Relaxed structures: WTeS on HfSSe

In the stack, the two sheets are strained by up to about 3% to share a cell.

The stack (Hf7S16Se7Te9W9), relaxed in r2SCAN+rVV10:
48
Lattice="9.9062 0 0 4.9531 8.579 0 0 0 23.7609" pbc="T T F"
S 4.246 0.818 7.023
S 10.613 2.042 7.022
S 7.076 3.267 7.022
S 3.539 4.493 7.023
S 9.906 5.718 7.022
S 6.368 6.946 7.022
S 12.739 8.17 7.022
Hf 0 0 8.388
Hf 6.368 1.226 8.387
Hf 2.831 2.451 8.387
Hf 9.199 3.676 8.387
Hf 5.661 4.902 8.386
Hf 12.03 6.128 8.386
Hf 8.491 7.353 8.386
Se 2.124 0.412 9.971
Se 8.492 1.633 9.974
Se 4.955 2.86 9.975
Se 11.319 4.081 9.969
Se 7.779 5.314 9.967
Se 4.246 6.534 9.972
Se 10.618 7.761 9.961
S 3.61 2.076 13.368
S 6.911 2.077 13.368
S 10.218 2.077 13.366
S 5.264 4.935 13.366
S 8.57 4.935 13.377
S 11.87 4.941 13.374
S 6.913 7.791 13.371
S 10.212 7.797 13.382
S 13.516 7.799 13.37
W 0.31 0.171 14.862
W 3.609 0.171 14.865
W 6.914 0.172 14.865
W 1.961 3.031 14.863
W 5.262 3.03 14.863
W 8.565 3.028 14.863
W 3.614 5.891 14.864
W 6.914 5.888 14.865
W 10.217 5.889 14.867
Te 3.612 2.077 16.78
Te 6.914 2.077 16.78
Te 10.216 2.076 16.78
Te 5.263 4.936 16.78
Te 8.565 4.935 16.781
Te 11.868 4.936 16.781
Te 6.913 7.796 16.781
Te 10.216 7.796 16.782
Te 13.518 7.796 16.78
